Relaxed structures: Fm-3m Ag(110) on Pna21 BiInO3(100)

4 cells of Ag(110) on 1 of BiInO3(100), with [1-10] along [010]; the film is strained by +1.9% and −2.7% in the plane and −0.1% along its normal. The learned potential PET-MAD placed the film on the substrate, for up to three pairs of terminations. DFT then relaxed up to 6 Å on each side of the interface, with the rest of the substrate held and the rest of the film rigid, and the same atoms of each slab alone.

The interface (Ag32Bi14In14O42), relaxed in r2SCAN+rVV10:
102
Lattice="5.6183 0 0 0 8.3225 0 0 0 44.8" pbc="T T F"
O 3.833 5.842 6.588
O 3.938 1.858 6.658
Bi 3.04 0.002 7.119
O 0.732 3.949 7.286
In 5.562 5.933 7.71
In 0.024 2.031 7.781
Bi 2.853 4.308 7.777
O 4.978 8.033 7.972
O 1.873 6.187 8.551
O 1.795 1.15 8.674
O 4.517 5.354 9.473
O 4.769 1.953 9.734
O 2.126 3.852 10.273
Bi 5.581 8.252 10.284
In 2.781 1.85 10.549
In 2.779 5.98 10.589
O 3.441 8.021 10.867
Bi 5.614 4.11 10.998
O 0.9 6.107 11.592
O 1.094 1.204 11.827
O 3.903 5.366 12.355
O 3.706 1.941 12.603
Bi 2.816 8.309 13.233
O 0.643 3.872 13.306
In 0.002 1.855 13.585
In 5.616 6.017 13.583
Bi 2.802 4.148 13.934
O 4.975 8.034 13.862
O 1.912 6.102 14.564
O 1.715 1.204 14.813
O 4.524 5.366 15.341
O 4.721 1.941 15.589
Bi 5.611 8.309 16.219
O 2.166 3.872 16.292
In 2.807 1.855 16.57
In 2.811 6.017 16.569
O 3.452 8.034 16.847
Bi 0.007 4.148 16.92
O 0.897 6.102 17.55
O 1.094 1.204 17.798
O 3.903 5.366 18.326
O 3.706 1.941 18.575
Bi 2.816 8.309 19.205
O 0.643 3.872 19.277
In 0.002 1.855 19.556
In 5.616 6.017 19.555
O 4.975 8.034 19.833
Bi 2.802 4.148 19.906
O 1.912 6.102 20.536
O 1.715 1.204 20.784
O 4.524 5.366 21.312
O 4.71 1.957 21.542
Bi 5.614 0.005 22.177
O 2.174 3.867 22.275
In 2.826 6.025 22.54
In 2.809 1.84 22.551
O 3.469 8.036 22.808
Bi 0.024 4.089 22.858
O 0.878 6.103 23.43
O 1.05 1.248 23.75
O 3.897 5.326 24.349
O 3.758 1.996 24.544
Bi 2.795 0.062 25.231
O 0.643 3.898 25.219
In 0.018 6.103 25.381
In 0.008 1.8 25.621
Bi 2.714 4.152 25.883
O 4.89 8.009 25.944
O 1.869 6.114 26.346
O 1.828 1.409 26.604
Ag 4.556 2.807 28.239
Ag 4.587 7.036 28.226
Ag 1.726 2.775 28.399
Ag 1.776 7.06 28.369
Ag 0.34 4.919 29.591
Ag 3.17 4.907 29.588
Ag 0.326 0.747 29.707
Ag 3.177 0.748 29.72
Ag 4.561 2.857 31.126
Ag 1.749 6.997 31.146
Ag 4.559 6.966 31.086
Ag 1.758 2.876 31.164
Ag 0.342 0.759 32.567
Ag 3.162 0.761 32.573
Ag 0.342 4.934 32.556
Ag 3.161 4.934 32.561
Ag 1.752 2.842 34.021
Ag 4.561 2.842 34.021
Ag 1.752 7.003 34.021
Ag 4.561 7.003 34.021
Ag 0.351 0.761 35.44
Ag 3.16 0.761 35.44
Ag 0.351 4.923 35.44
Ag 3.16 4.923 35.44
Ag 1.751 2.842 36.941
Ag 4.561 2.842 36.941
Ag 1.751 7.003 36.941
Ag 4.561 7.003 36.941
Ag 0.345 0.761 38.258
Ag 3.154 0.761 38.258
Ag 0.345 4.923 38.258
Ag 3.154 4.923 38.258

The strained slab of Fm-3m Ag(110) alone (Ag32), relaxed in r2SCAN+rVV10:
32
Lattice="5.6183 0 0 0 8.3225 0 0 0 23.04" pbc="T T F"
Ag 1.757 2.836 6.559
Ag 4.567 2.834 6.561
Ag 1.756 7 6.559
Ag 4.567 7.002 6.561
Ag 0.355 0.756 7.884
Ag 3.165 0.755 7.879
Ag 0.354 4.917 7.877
Ag 3.164 4.917 7.875
Ag 1.759 2.835 9.38
Ag 4.568 2.838 9.383
Ag 1.76 6.995 9.38
Ag 4.569 6.993 9.382
Ag 0.352 0.754 10.8
Ag 3.161 0.754 10.795
Ag 0.353 4.914 10.799
Ag 3.161 4.915 10.798
Ag 1.755 2.834 12.243
Ag 4.564 2.834 12.243
Ag 1.755 6.995 12.243
Ag 4.564 6.995 12.243
Ag 0.354 0.753 13.663
Ag 3.163 0.753 13.663
Ag 0.354 4.914 13.663
Ag 3.163 4.914 13.663
Ag 1.754 2.834 15.164
Ag 4.564 2.834 15.164
Ag 1.754 6.995 15.164
Ag 4.564 6.995 15.164
Ag 0.348 0.753 16.481
Ag 3.157 0.753 16.481
Ag 0.348 4.914 16.481
Ag 3.157 4.914 16.481
